Relaxed structures from a DFT study of these cases:
- a 2-atom Cu cluster on Si(100)-(2×1), with one NH2 and one H on each dimer, and every NH2 on the same side of the row
- a single Cu adatom on Si(100)-(2×1), with one NH2 and one H on each dimer, and every NH2 on the same side of the row
- a 3-atom Cu cluster on Si(100)-(2×1), with one NH2 and one H on each dimer, and every NH2 on the same side of the row
- a 4-atom Cu cluster on Si(100)-(2×1), with one NH2 and one H on each dimer, and every NH2 on the same side of the row
- a 5-atom Cu cluster on Si(100)-(2×1), with one NH2 and one H on each dimer, and every NH2 on the same side of the row
- a 6-atom Cu cluster on Si(100)-(2×1), with one NH2 and one H on each dimer, and every NH2 on the same side of the row

They can include metastable forms and reference structures, such as a clean host or a free molecule. Learned potentials proposed many of the starting structures, and made any amorphous part.

A slab (Cu5H28N4Si56), relaxed in r2SCAN+rVV10 with the first 32 atoms held:
93
Lattice="10.8715 0 0 0 10.8715 0 0 0 29.7" pbc="T T F"
H 0.806 0.806 2.006
H 6.239 0.804 2
H 1.912 1.912 2.006
H 7.35 1.914 2
H 3.524 3.524 2.006
H 8.957 3.522 2
H 4.63 4.63 2.006
H 10.068 4.632 2
H 0.804 6.239 2
H 6.242 6.242 2.006
H 7.348 7.348 2.006
H 1.914 7.35 2
H 3.522 8.957 2
H 8.959 8.959 2.006
H 4.632 10.068 2
H 10.066 10.066 2.006
Si 0 0 2.928
Si 5.436 0 2.928
Si 2.718 2.718 2.928
Si 8.154 2.718 2.928
Si 0 5.436 2.928
Si 5.436 5.436 2.928
Si 2.718 8.154 2.928
Si 8.154 8.154 2.928
Si 4.077 1.359 4.287
Si 9.513 1.359 4.287
Si 1.359 4.077 4.287
Si 6.795 4.077 4.287
Si 4.077 6.795 4.287
Si 9.513 6.795 4.287
Si 1.359 9.513 4.287
Si 6.795 9.513 4.287
Si 8.15 0.001 5.635
Si 5.453 2.697 5.632
Si 10.852 2.733 5.637
Si 8.172 5.422 5.648
Si 2.689 5.467 5.63
Si 0.016 8.138 5.647
Si 5.422 8.173 5.642
Si 2.736 10.856 5.653
Si 1.339 1.356 6.941
Si 4.064 4.084 6.897
Si 6.801 6.809 6.943
Si 6.802 1.337 7.027
Si 9.509 9.5 6.958
Si 9.515 4.068 7.061
Si 1.361 6.805 7.07
Si 4.099 9.52 7.073
Si 2.691 2.755 8.204
Si 5.403 5.451 8.203
Si 8.138 8.162 8.286
Si 10.861 10.87 8.269
Si 8.146 2.681 8.405
Si 0.015 5.424 8.449
Si 2.74 8.158 8.448
Si 5.475 0.007 8.461
Si 4.057 1.514 9.62
Si 6.65 4.065 9.6
Si 9.525 1.289 9.746
Si 1.476 4.057 9.721
Si 4.126 6.705 9.707
Si 9.467 6.834 9.709
Si 1.321 9.568 9.711
Si 6.871 9.478 9.823
Si 2.196 0.569 10.799
Si 0.505 2.248 10.829
Si 7.628 5.891 10.797
Si 5.945 7.591 10.872
Si 10.435 8.596 10.891
Si 3.278 4.928 10.975
Si 8.733 10.287 11.019
Si 4.941 3.183 11.115
Cu 4.221 0.972 11.901
Cu 7.194 3.789 11.863
Cu 5.824 10.088 12.117
Cu 6.406 1.576 12.25
Cu 8.948 1.733 12.182
H 2.706 0.29 12.301
H 7.875 5.339 12.284
H 10.827 8.213 12.294
N 10.823 2.583 12.522
N 2.923 5.518 12.592
N 5.524 8.096 12.554
H 2.12 6.127 12.688
H 10.763 3.57 12.75
H 4.599 7.79 12.845
N 8.793 10.588 12.799
H 7.698 2.544 12.851
H 0.509 2.136 13.241
H 2.912 4.825 13.33
H 6.178 7.765 13.256
H 9.512 10.064 13.287
H 7.912 10.556 13.307

A slab (Cu5H28N4Si56, net moment 1 μB), relaxed in PBEsol with the first 32 atoms held:
93
Lattice="10.8715 0 0 0 10.8715 0 0 0 29.7" pbc="T T F"
H 0.806 0.806 2.006
H 6.239 0.804 2
H 1.912 1.912 2.006
H 7.35 1.914 2
H 3.524 3.524 2.006
H 8.957 3.522 2
H 4.63 4.63 2.006
H 10.068 4.632 2
H 0.804 6.239 2
H 6.242 6.242 2.006
H 7.348 7.348 2.006
H 1.914 7.35 2
H 3.522 8.957 2
H 8.959 8.959 2.006
H 4.632 10.068 2
H 10.066 10.066 2.006
Si 0 0 2.928
Si 5.436 0 2.928
Si 2.718 2.718 2.928
Si 8.154 2.718 2.928
Si 0 5.436 2.928
Si 5.436 5.436 2.928
Si 2.718 8.154 2.928
Si 8.154 8.154 2.928
Si 4.077 1.359 4.287
Si 9.513 1.359 4.287
Si 1.359 4.077 4.287
Si 6.795 4.077 4.287
Si 4.077 6.795 4.287
Si 9.513 6.795 4.287
Si 1.359 9.513 4.287
Si 6.795 9.513 4.287
Si 8.136 0.026 5.641
Si 10.866 2.715 5.634
Si 2.712 5.45 5.632
Si 8.166 5.412 5.631
Si 0.023 8.142 5.646
Si 5.401 8.184 5.631
Si 5.459 2.705 5.652
Si 2.729 10.853 5.651
Si 4.074 4.08 6.944
Si 6.762 6.785 6.896
Si 9.521 9.534 6.935
Si 1.346 1.339 6.962
Si 9.514 4.051 7.015
Si 1.383 6.794 7.041
Si 6.822 1.378 7.076
Si 4.074 9.519 7.075
Si 8.124 8.148 8.18
Si 10.835 0.018 8.329
Si 2.702 2.726 8.262
Si 5.417 5.464 8.268
Si 5.456 0.012 8.447
Si 0.011 5.403 8.356
Si 8.189 2.739 8.477
Si 2.729 8.14 8.467
Si 9.403 6.774 9.545
Si 4.025 1.416 9.708
Si 1.348 4.015 9.73
Si 6.784 4.204 9.708
Si 6.857 9.418 9.674
Si 1.298 9.539 9.736
Si 4.167 6.77 9.78
Si 9.552 1.352 9.879
Si 10.346 8.528 10.827
Si 2.254 0.462 10.91
Si 4.88 3.279 10.854
Si 3.161 4.948 10.885
Si 8.672 10.263 10.898
Si 0.569 2.183 11.037
Si 6.013 7.672 11.002
Si 7.647 5.898 11.216
Cu 9.21 3.992 11.687
Cu 9.947 6.277 11.74
Cu 8.228 1.791 12.004
Cu 6.867 3.759 12.047
Cu 0.674 4.497 12.129
H 2.66 0.1 12.327
H 10.58 7.867 12.27
H 5.368 2.987 12.368
N 2.546 5.27 12.565
H 6.726 5.31 12.585
N 5.727 8.361 12.608
N 8.136 10.718 12.568
H 4.898 8.955 12.693
N 0.563 2.487 12.814
H 2.479 6.263 12.801
H 7.254 10.247 12.824
H 1.286 1.993 13.347
H 10.518 2.418 13.273
H 3.07 4.8 13.309
H 8.819 10.508 13.303
H 5.731 7.685 13.375

A slab (Cu5H28N4Si56, net moment 1 μB), relaxed in rev-vdW-DF2 with the first 32 atoms held:
93
Lattice="10.8715 0 0 0 10.8715 0 0 0 29.7" pbc="T T F"
H 0.806 0.806 2.006
H 6.239 0.804 2
H 1.912 1.912 2.006
H 7.35 1.914 2
H 3.524 3.524 2.006
H 8.957 3.522 2
H 4.63 4.63 2.006
H 10.068 4.632 2
H 0.804 6.239 2
H 6.242 6.242 2.006
H 7.348 7.348 2.006
H 1.914 7.35 2
H 3.522 8.957 2
H 8.959 8.959 2.006
H 4.632 10.068 2
H 10.066 10.066 2.006
Si 0 0 2.928
Si 5.436 0 2.928
Si 2.718 2.718 2.928
Si 8.154 2.718 2.928
Si 0 5.436 2.928
Si 5.436 5.436 2.928
Si 2.718 8.154 2.928
Si 8.154 8.154 2.928
Si 4.077 1.359 4.287
Si 9.513 1.359 4.287
Si 1.359 4.077 4.287
Si 6.795 4.077 4.287
Si 4.077 6.795 4.287
Si 9.513 6.795 4.287
Si 1.359 9.513 4.287
Si 6.795 9.513 4.287
Si 10.858 2.721 5.649
Si 2.712 5.448 5.644
Si 8.169 5.41 5.647
Si 5.408 8.178 5.644
Si 8.14 0.026 5.656
Si 5.461 2.704 5.666
Si 0.018 8.143 5.66
Si 2.729 10.855 5.66
Si 6.772 6.785 6.926
Si 1.342 1.344 6.976
Si 4.075 4.079 6.966
Si 9.517 9.532 6.966
Si 6.831 1.385 7.105
Si 9.51 4.053 7.06
Si 1.37 6.783 7.064
Si 4.077 9.518 7.088
Si 8.13 8.143 8.233
Si 2.695 2.728 8.286
Si 5.425 5.457 8.297
Si 10.837 0.024 8.357
Si 0.004 5.402 8.42
Si 5.463 0.01 8.469
Si 8.187 2.743 8.547
Si 2.721 8.137 8.477
Si 9.405 6.781 9.635
Si 4.025 1.409 9.727
Si 6.853 9.425 9.726
Si 1.353 4.004 9.793
Si 6.769 4.211 9.787
Si 4.154 6.771 9.792
Si 1.306 9.537 9.762
Si 9.565 1.343 9.947
Si 4.859 3.264 10.906
Si 3.166 4.959 10.932
Si 10.359 8.553 10.89
Si 2.29 0.429 10.958
Si 8.665 10.268 10.966
Si 0.606 2.156 11.104
Si 5.957 7.695 11.052
Si 7.598 5.924 11.301
Cu 9.919 6.305 11.885
Cu 9.185 4.02 11.993
Cu 8.188 1.793 12.229
Cu 6.821 3.76 12.191
Cu 0.673 4.554 12.294
H 10.601 7.959 12.34
H 2.727 0.044 12.359
H 5.27 2.947 12.413
N 2.624 5.293 12.635
H 6.65 5.349 12.661
N 5.605 8.378 12.653
H 4.794 8.999 12.71
N 8.137 10.657 12.659
N 0.626 2.461 12.885
H 2.568 6.285 12.874
H 7.25 10.196 12.905
H 1.375 1.988 13.399
H 10.607 2.361 13.38
H 3.18 4.826 13.356
H 5.556 7.699 13.416
H 8.816 10.412 13.383

A slab (Cu5H28N4Si56), relaxed in PBEsol with the first 32 atoms held:
93
Lattice="10.8715 0 0 0 10.8715 0 0 0 29.7" pbc="T T F"
H 0.806 0.806 2.006
H 6.239 0.804 2
H 1.912 1.912 2.006
H 7.35 1.914 2
H 3.524 3.524 2.006
H 8.957 3.522 2
H 4.63 4.63 2.006
H 10.068 4.632 2
H 0.804 6.239 2
H 6.242 6.242 2.006
H 7.348 7.348 2.006
H 1.914 7.35 2
H 3.522 8.957 2
H 8.959 8.959 2.006
H 4.632 10.068 2
H 10.066 10.066 2.006
Si 0 0 2.928
Si 5.436 0 2.928
Si 2.718 2.718 2.928
Si 8.154 2.718 2.928
Si 0 5.436 2.928
Si 5.436 5.436 2.928
Si 2.718 8.154 2.928
Si 8.154 8.154 2.928
Si 4.077 1.359 4.287
Si 9.513 1.359 4.287
Si 1.359 4.077 4.287
Si 6.795 4.077 4.287
Si 4.077 6.795 4.287
Si 9.513 6.795 4.287
Si 1.359 9.513 4.287
Si 6.795 9.513 4.287
Si 8.131 0.021 5.648
Si 5.453 2.694 5.643
Si 10.862 2.731 5.631
Si 8.171 5.433 5.632
Si 2.704 5.451 5.629
Si 0.004 8.143 5.627
Si 5.419 8.165 5.642
Si 2.733 10.858 5.635
Si 1.366 1.365 6.934
Si 4.077 4.079 6.927
Si 6.806 6.803 6.944
Si 9.505 9.504 6.938
Si 9.508 4.071 7.029
Si 1.358 6.807 7.017
Si 4.061 9.504 7.048
Si 6.783 1.352 7.078
Si 2.736 2.711 8.242
Si 5.445 5.43 8.217
Si 0.015 10.848 8.216
Si 8.136 8.183 8.278
Si 8.168 2.742 8.417
Si 0.008 5.439 8.371
Si 2.688 8.137 8.427
Si 5.414 10.83 8.44
Si 9.579 1.3 9.623
Si 3.995 1.365 9.692
Si 6.746 4.134 9.678
Si 4.123 6.672 9.714
Si 9.355 6.9 9.834
Si 6.799 9.441 9.758
Si 1.23 9.585 9.795
Si 1.535 3.9 9.87
Cu 0.357 5.713 10.536
Cu 1.992 7.495 10.608
Si 2.215 0.484 10.945
Si 0.47 2.114 10.928
Si 5.07 3.048 10.874
Si 7.537 5.941 10.945
Si 5.85 7.628 10.945
Si 10.166 8.876 10.935
Si 8.505 10.566 10.915
Si 3.468 4.799 10.971
H 5.544 2.612 12.249
Cu 10.417 6.967 12.265
H 2.617 0.094 12.35
H 7.936 5.544 12.358
N 8.186 0.444 12.494
H 7.373 1.072 12.488
Cu 10.545 4.522 12.516
Cu 1.655 5.942 12.473
N 10.655 2.54 12.57
N 5.246 7.847 12.599
H 10.32 8.566 12.555
H 9.791 1.976 12.717
N 3.459 5.323 12.73
H 4.462 8.504 12.678
H 4.13 6.112 12.869
H 0.426 2.292 13.331
H 5.947 8.088 13.304
H 8.07 10.663 13.273
H 3.668 4.569 13.39

A slab (Cu5H28N4Si56), relaxed in rev-vdW-DF2 with the first 32 atoms held:
93
Lattice="10.8715 0 0 0 10.8715 0 0 0 29.7" pbc="T T F"
H 0.806 0.806 2.006
H 6.239 0.804 2
H 1.912 1.912 2.006
H 7.35 1.914 2
H 3.524 3.524 2.006
H 8.957 3.522 2
H 4.63 4.63 2.006
H 10.068 4.632 2
H 0.804 6.239 2
H 6.242 6.242 2.006
H 7.348 7.348 2.006
H 1.914 7.35 2
H 3.522 8.957 2
H 8.959 8.959 2.006
H 4.632 10.068 2
H 10.066 10.066 2.006
Si 0 0 2.928
Si 5.436 0 2.928
Si 2.718 2.718 2.928
Si 8.154 2.718 2.928
Si 0 5.436 2.928
Si 5.436 5.436 2.928
Si 2.718 8.154 2.928
Si 8.154 8.154 2.928
Si 4.077 1.359 4.287
Si 9.513 1.359 4.287
Si 1.359 4.077 4.287
Si 6.795 4.077 4.287
Si 4.077 6.795 4.287
Si 9.513 6.795 4.287
Si 1.359 9.513 4.287
Si 6.795 9.513 4.287
Si 10.864 2.734 5.646
Si 8.175 5.431 5.647
Si 2.702 5.451 5.647
Si 0.008 8.138 5.645
Si 2.731 10.858 5.648
Si 8.134 0.018 5.659
Si 5.452 2.696 5.655
Si 5.419 8.164 5.651
Si 1.364 1.365 6.96
Si 4.073 4.076 6.953
Si 6.802 6.796 6.96
Si 9.509 9.504 6.961
Si 6.788 1.354 7.096
Si 9.519 4.079 7.064
Si 1.356 6.801 7.059
Si 4.053 9.494 7.066
Si 5.443 5.427 8.249
Si 2.733 2.71 8.282
Si 8.132 8.178 8.298
Si 0.008 10.857 8.253
Si 8.177 2.744 8.448
Si 0.012 5.441 8.449
Si 2.69 8.128 8.478
Si 5.41 10.828 8.455
Si 9.58 1.31 9.683
Si 4 1.353 9.73
Si 6.754 4.135 9.715
Si 4.131 6.665 9.774
Si 6.794 9.445 9.779
Si 1.224 9.581 9.835
Si 1.544 3.909 9.93
Si 9.342 6.912 9.887
Cu 0.36 5.742 10.653
Cu 2.033 7.525 10.755
Si 5.099 3.019 10.922
Si 2.23 0.465 11.005
Si 0.487 2.113 10.99
Si 3.496 4.772 11.033
Si 7.529 5.939 11.01
Si 5.852 7.647 10.999
Si 10.158 8.881 10.995
Si 8.487 10.569 10.961
H 5.575 2.583 12.294
H 2.64 0.065 12.404
H 7.895 5.526 12.419
Cu 10.439 6.997 12.446
N 8.149 0.408 12.558
H 7.359 1.062 12.566
N 10.694 2.529 12.65
Cu 1.676 5.961 12.629
H 10.327 8.632 12.61
Cu 10.533 4.546 12.677
N 5.254 7.895 12.655
H 4.442 8.515 12.735
H 9.837 1.969 12.819
N 3.486 5.26 12.808
H 4.16 6.032 12.976
H 5.949 8.176 13.349
H 8.01 10.611 13.319
H 0.479 2.284 13.4
H 3.689 4.489 13.451

A slab (Cu6H28N4Si56), relaxed in r2SCAN+rVV10 with the first 32 atoms held:
94
Lattice="10.8715 0 0 0 10.8715 0 0 0 29.7" pbc="T T F"
H 0.806 0.806 2.006
H 6.239 0.804 2
H 1.912 1.912 2.006
H 7.35 1.914 2
H 3.524 3.524 2.006
H 8.957 3.522 2
H 4.63 4.63 2.006
H 10.068 4.632 2
H 0.804 6.239 2
H 6.242 6.242 2.006
H 7.348 7.348 2.006
H 1.914 7.35 2
H 3.522 8.957 2
H 8.959 8.959 2.006
H 4.632 10.068 2
H 10.066 10.066 2.006
Si 0 0 2.928
Si 5.436 0 2.928
Si 2.718 2.718 2.928
Si 8.154 2.718 2.928
Si 0 5.436 2.928
Si 5.436 5.436 2.928
Si 2.718 8.154 2.928
Si 8.154 8.154 2.928
Si 4.077 1.359 4.287
Si 9.513 1.359 4.287
Si 1.359 4.077 4.287
Si 6.795 4.077 4.287
Si 4.077 6.795 4.287
Si 9.513 6.795 4.287
Si 1.359 9.513 4.287
Si 6.795 9.513 4.287
Si 8.138 0.017 5.646
Si 10.868 2.729 5.637
Si 8.169 5.424 5.634
Si 2.693 5.453 5.645
Si 5.413 8.174 5.644
Si 2.733 10.849 5.641
Si 5.453 2.704 5.65
Si 0.011 8.144 5.654
Si 1.357 1.342 6.938
Si 4.058 4.071 6.94
Si 6.795 6.801 6.926
Si 9.524 4.081 7.027
Si 9.524 9.536 6.955
Si 6.804 1.36 7.066
Si 1.346 6.786 7.069
Si 4.065 9.505 7.069
Si 5.409 5.458 8.237
Si 10.867 0.029 8.307
Si 2.738 2.664 8.274
Si 8.161 8.154 8.254
Si 8.202 2.721 8.426
Si 5.444 10.853 8.45
Si 0.002 5.404 8.459
Si 2.696 8.131 8.485
Si 6.757 4.138 9.624
Si 4.043 1.372 9.738
Si 1.448 3.986 9.711
Si 9.45 6.823 9.733
Si 6.854 9.45 9.72
Si 9.603 1.39 9.803
Si 4.159 6.752 9.779
Si 1.307 9.572 9.771
Cu 1.817 7.017 10.604
Si 4.96 3.208 10.873
Si 7.617 5.935 10.908
Si 10.334 8.713 10.921
Si 8.624 10.422 10.919
Si 2.238 0.499 10.959
Si 3.233 4.952 10.971
Si 5.953 7.688 10.997
Si 0.518 2.249 11.181
Cu 7.23 3.303 11.784
Cu 0.924 4.635 11.878
Cu 10.628 6.614 11.862
Cu 9.379 4.438 12
Cu 9.106 1.963 12.226
H 2.667 0.069 12.338
H 5.589 2.844 12.281
H 7.982 5.511 12.377
H 10.448 8.271 12.435
N 8.272 0.046 12.607
N 2.88 4.917 12.733
N 5.673 8.148 12.657
H 7.287 0.116 12.831
H 4.888 8.763 12.827
N 0.202 1.95 12.949
H 2.788 5.803 13.21
H 3.414 4.259 13.289
H 5.666 7.402 13.338
H 8.706 10.331 13.312
H 0.685 1.155 13.357
H 0.26 2.758 13.558

A slab (Cu6H28N4Si56), relaxed in r2SCAN+rVV10 with the first 32 atoms held:
94
Lattice="10.8715 0 0 0 10.8715 0 0 0 29.7" pbc="T T F"
H 0.806 0.806 2.006
H 6.239 0.804 2
H 1.912 1.912 2.006
H 7.35 1.914 2
H 3.524 3.524 2.006
H 8.957 3.522 2
H 4.63 4.63 2.006
H 10.068 4.632 2
H 0.804 6.239 2
H 6.242 6.242 2.006
H 7.348 7.348 2.006
H 1.914 7.35 2
H 3.522 8.957 2
H 8.959 8.959 2.006
H 4.632 10.068 2
H 10.066 10.066 2.006
Si 0 0 2.928
Si 5.436 0 2.928
Si 2.718 2.718 2.928
Si 8.154 2.718 2.928
Si 0 5.436 2.928
Si 5.436 5.436 2.928
Si 2.718 8.154 2.928
Si 8.154 8.154 2.928
Si 4.077 1.359 4.287
Si 9.513 1.359 4.287
Si 1.359 4.077 4.287
Si 6.795 4.077 4.287
Si 4.077 6.795 4.287
Si 9.513 6.795 4.287
Si 1.359 9.513 4.287
Si 6.795 9.513 4.287
Si 8.128 0.021 5.636
Si 5.454 2.701 5.642
Si 2.702 5.46 5.642
Si 0.029 8.136 5.642
Si 5.417 8.169 5.635
Si 2.729 10.859 5.635
Si 10.85 2.738 5.657
Si 8.174 5.409 5.654
Si 1.356 1.358 6.948
Si 4.08 4.084 6.926
Si 6.785 6.782 6.937
Si 9.512 9.518 6.908
Si 4.071 9.515 7.027
Si 6.788 1.352 7.066
Si 9.507 4.067 7.098
Si 1.379 6.805 7.078
Si 8.182 8.132 8.222
Si 10.838 0.008 8.259
Si 2.719 2.74 8.254
Si 5.431 5.421 8.28
Si 5.416 10.842 8.431
Si 8.143 2.676 8.488
Si 0.029 5.441 8.46
Si 2.759 8.177 8.463
Si 1.417 4.014 9.733
Si 6.729 4.099 9.739
Si 9.48 6.85 9.703
Si 6.912 9.406 9.729
Si 9.573 1.291 9.781
Si 3.967 1.422 9.779
Si 4.187 6.699 9.84
Si 1.227 9.594 9.763
Cu 4.919 10.265 10.614
Cu 3.19 8.636 10.668
Si 7.744 5.854 10.914
Si 2.161 0.5 10.987
Si 0.479 2.27 11.007
Si 4.888 3.254 10.969
Si 3.178 4.937 11.003
Si 6.065 7.59 10.999
Si 10.344 8.635 10.975
Si 8.656 10.335 10.977
Cu 4.912 1.176 12.235
H 8.175 5.452 12.3
H 5.268 2.817 12.448
H 10.72 8.245 12.373
H 2.362 0.269 12.541
N 0.162 2.85 12.635
Cu 3.593 9.917 12.585
N 2.668 5.455 12.669
Cu 2.757 7.528 12.677
Cu 6.09 10.049 12.73
N 8.104 10.648 12.674
H 10.232 3.456 12.757
N 5.982 7.954 12.758
H 8.067 0.764 12.903
H 1.782 5.014 12.917
H 5.023 7.882 13.125
H 6.602 7.371 13.313
H 0.18 2.165 13.378
H 3.335 5.142 13.372
H 8.705 10.202 13.361

A slab (Cu6H28N4Si56), relaxed in r2SCAN+rVV10 with the first 32 atoms held:
94
Lattice="10.8715 0 0 0 10.8715 0 0 0 29.7" pbc="T T F"
H 0.806 0.806 2.006
H 6.239 0.804 2
H 1.912 1.912 2.006
H 7.35 1.914 2
H 3.524 3.524 2.006
H 8.957 3.522 2
H 4.63 4.63 2.006
H 10.068 4.632 2
H 0.804 6.239 2
H 6.242 6.242 2.006
H 7.348 7.348 2.006
H 1.914 7.35 2
H 3.522 8.957 2
H 8.959 8.959 2.006
H 4.632 10.068 2
H 10.066 10.066 2.006
Si 0 0 2.928
Si 5.436 0 2.928
Si 2.718 2.718 2.928
Si 8.154 2.718 2.928
Si 0 5.436 2.928
Si 5.436 5.436 2.928
Si 2.718 8.154 2.928
Si 8.154 8.154 2.928
Si 4.077 1.359 4.287
Si 9.513 1.359 4.287
Si 1.359 4.077 4.287
Si 6.795 4.077 4.287
Si 4.077 6.795 4.287
Si 9.513 6.795 4.287
Si 1.359 9.513 4.287
Si 6.795 9.513 4.287
Si 8.142 0.021 5.647
Si 5.462 2.705 5.642
Si 10.859 2.734 5.637
Si 2.702 5.449 5.636
Si 8.163 5.426 5.644
Si 0.012 8.143 5.644
Si 5.415 8.167 5.648
Si 2.732 10.844 5.64
Si 1.351 1.343 6.923
Si 4.092 4.088 6.925
Si 6.777 6.785 6.948
Si 9.522 9.529 6.947
Si 9.508 4.074 7.046
Si 1.367 6.802 7.047
Si 6.801 1.361 7.07
Si 4.072 9.506 7.071
Si 2.791 2.644 8.207
Si 8.119 8.188 8.243
Si 0.003 0.015 8.292
Si 5.412 5.444 8.297
Si 0.012 5.428 8.412
Si 8.182 2.732 8.469
Si 2.707 8.123 8.476
Si 5.456 10.85 8.452
Si 4.058 1.378 9.714
Si 1.549 3.891 9.727
Si 6.862 9.47 9.737
Si 9.603 1.325 9.819
Si 6.747 4.149 9.761
Si 4.125 6.727 9.842
Si 9.379 6.939 9.782
Si 1.282 9.549 9.771
Cu 9.108 3.591 10.573
Cu 1.843 7.197 10.579
Cu 0.055 5.378 10.662
Si 2.306 0.427 10.948
Si 0.606 2.158 11.013
Si 5 3.134 10.951
Si 3.274 4.843 11.009
Si 7.585 5.968 10.981
Si 5.913 7.734 11.022
Si 10.318 8.741 10.997
Si 8.589 10.458 11.023
H 2.735 0.019 12.331
H 5.415 2.709 12.332
Cu 9.345 5.208 12.394
Cu 0.215 6.947 12.396
N 8.181 0.108 12.634
H 7.823 5.825 12.574
H 10.479 8.48 12.576
H 7.734 1.015 12.695
N 5.664 8.261 12.67
N 0.455 2.547 12.776
Cu 0.773 4.62 12.828
N 2.863 4.976 12.77
H 4.95 8.96 12.829
H 10.372 2.405 13.098
H 2.918 5.938 13.092
H 7.654 10.312 13.184
H 1.054 1.942 13.332
H 3.481 4.409 13.344
H 5.603 7.548 13.383

A slab (Cu6H28N4Si56), relaxed in r2SCAN+rVV10 with the first 32 atoms held:
94
Lattice="10.8715 0 0 0 10.8715 0 0 0 29.7" pbc="T T F"
H 0.806 0.806 2.006
H 6.239 0.804 2
H 1.912 1.912 2.006
H 7.35 1.914 2
H 3.524 3.524 2.006
H 8.957 3.522 2
H 4.63 4.63 2.006
H 10.068 4.632 2
H 0.804 6.239 2
H 6.242 6.242 2.006
H 7.348 7.348 2.006
H 1.914 7.35 2
H 3.522 8.957 2
H 8.959 8.959 2.006
H 4.632 10.068 2
H 10.066 10.066 2.006
Si 0 0 2.928
Si 5.436 0 2.928
Si 2.718 2.718 2.928
Si 8.154 2.718 2.928
Si 0 5.436 2.928
Si 5.436 5.436 2.928
Si 2.718 8.154 2.928
Si 8.154 8.154 2.928
Si 4.077 1.359 4.287
Si 9.513 1.359 4.287
Si 1.359 4.077 4.287
Si 6.795 4.077 4.287
Si 4.077 6.795 4.287
Si 9.513 6.795 4.287
Si 1.359 9.513 4.287
Si 6.795 9.513 4.287
Si 8.131 0.02 5.639
Si 5.453 2.701 5.636
Si 2.693 5.47 5.646
Si 0.028 8.139 5.645
Si 5.42 8.168 5.629
Si 2.726 10.855 5.632
Si 10.853 2.735 5.659
Si 8.176 5.407 5.651
Si 1.347 1.339 6.95
Si 4.073 4.082 6.913
Si 6.792 6.787 6.93
Si 9.515 9.518 6.919
Si 4.069 9.505 7.021
Si 6.792 1.363 7.061
Si 9.511 4.073 7.096
Si 1.374 6.821 7.094
Si 2.711 2.732 8.233
Si 8.187 8.128 8.232
Si 5.444 5.411 8.255
Si 10.843 10.861 8.287
Si 5.417 10.844 8.405
Si 8.142 2.689 8.484
Si 0.024 5.446 8.467
Si 2.77 8.183 8.489
Si 1.425 4.016 9.711
Si 6.737 4.117 9.734
Si 9.461 6.833 9.735
Si 6.902 9.399 9.719
Si 9.553 1.293 9.779
Si 3.982 1.44 9.754
Si 4.155 6.622 9.798
Si 1.29 9.591 9.81
Cu 4.933 10.294 10.58
Cu 3.338 8.548 10.724
Si 2.124 0.598 10.948
Si 4.893 3.27 10.937
Si 7.685 5.891 10.941
Si 10.307 8.671 10.95
Si 0.442 2.312 10.985
Si 3.162 4.911 11.036
Si 5.955 7.631 10.993
Si 8.61 10.357 10.983
Cu 4.982 1.231 12.2
Cu 1.528 8.677 12.196
H 8.118 5.47 12.32
H 5.317 2.853 12.412
H 10.733 8.298 12.432
H 2.361 0.464 12.542
Cu 3.521 10.13 12.485
N 0.178 2.854 12.623
N 2.813 5.392 12.657
Cu 6.002 10.029 12.74
N 8.043 10.62 12.681
H 10.381 3.597 12.779
H 2.563 6.373 12.78
N 5.833 7.95 12.767
H 7.989 0.732 12.93
H 4.882 7.811 13.108
H 2.187 4.792 13.182
H 0.093 2.155 13.348
H 6.454 7.356 13.31
H 8.645 10.17 13.365

A slab (Cu6H28N4Si56), relaxed in r2SCAN+rVV10 with the first 32 atoms held:
94
Lattice="10.8715 0 0 0 10.8715 0 0 0 29.7" pbc="T T F"
H 0.806 0.806 2.006
H 6.239 0.804 2
H 1.912 1.912 2.006
H 7.35 1.914 2
H 3.524 3.524 2.006
H 8.957 3.522 2
H 4.63 4.63 2.006
H 10.068 4.632 2
H 0.804 6.239 2
H 6.242 6.242 2.006
H 7.348 7.348 2.006
H 1.914 7.35 2
H 3.522 8.957 2
H 8.959 8.959 2.006
H 4.632 10.068 2
H 10.066 10.066 2.006
Si 0 0 2.928
Si 5.436 0 2.928
Si 2.718 2.718 2.928
Si 8.154 2.718 2.928
Si 0 5.436 2.928
Si 5.436 5.436 2.928
Si 2.718 8.154 2.928
Si 8.154 8.154 2.928
Si 4.077 1.359 4.287
Si 9.513 1.359 4.287
Si 1.359 4.077 4.287
Si 6.795 4.077 4.287
Si 4.077 6.795 4.287
Si 9.513 6.795 4.287
Si 1.359 9.513 4.287
Si 6.795 9.513 4.287
Si 8.139 0.016 5.644
Si 10.868 2.727 5.636
Si 8.169 5.422 5.631
Si 2.692 5.456 5.644
Si 5.414 8.174 5.643
Si 2.736 10.846 5.642
Si 5.455 2.703 5.651
Si 0.014 8.144 5.652
Si 1.356 1.337 6.937
Si 4.056 4.073 6.938
Si 6.794 6.798 6.926
Si 9.521 4.08 7.026
Si 9.521 9.532 6.954
Si 6.805 1.358 7.068
Si 1.346 6.789 7.076
Si 4.067 9.501 7.075
Si 5.397 5.467 8.236
Si 10.857 0.032 8.303
Si 2.734 2.665 8.267
Si 8.162 8.149 8.254
Si 8.199 2.722 8.427
Si 5.445 10.852 8.448
Si 10.867 5.405 8.454
Si 2.694 8.134 8.498
Si 6.742 4.14 9.626
Si 4.039 1.375 9.737
Si 1.452 3.984 9.7
Si 9.444 6.82 9.739
Si 6.862 9.45 9.718
Si 9.611 1.397 9.809
Si 4.165 6.755 9.791
Si 1.3 9.591 9.777
Cu 1.819 6.986 10.604
Si 4.957 3.203 10.882
Si 7.609 5.935 10.908
Si 10.328 8.725 10.929
Si 8.626 10.433 10.926
Si 2.235 0.514 10.965
Si 3.239 4.934 10.97
Si 5.959 7.694 11.002
Si 0.517 2.256 11.193
Cu 7.208 3.305 11.786
Cu 10.608 6.609 11.845
Cu 0.917 4.631 11.866
Cu 9.364 4.436 11.995
Cu 9.078 1.974 12.244
H 2.676 0.069 12.336
H 5.608 2.831 12.29
H 7.988 5.512 12.375
H 10.461 8.267 12.437
N 8.246 0.06 12.609
N 2.858 4.89 12.73
N 5.673 8.175 12.657
H 7.256 0.108 12.819
H 4.895 8.806 12.81
N 0.168 1.919 12.954
H 2.774 5.773 13.218
H 0.624 1.099 13.345
H 3.377 4.216 13.282
H 5.636 7.434 13.344
H 8.681 10.355 13.322
H 0.265 2.711 13.581
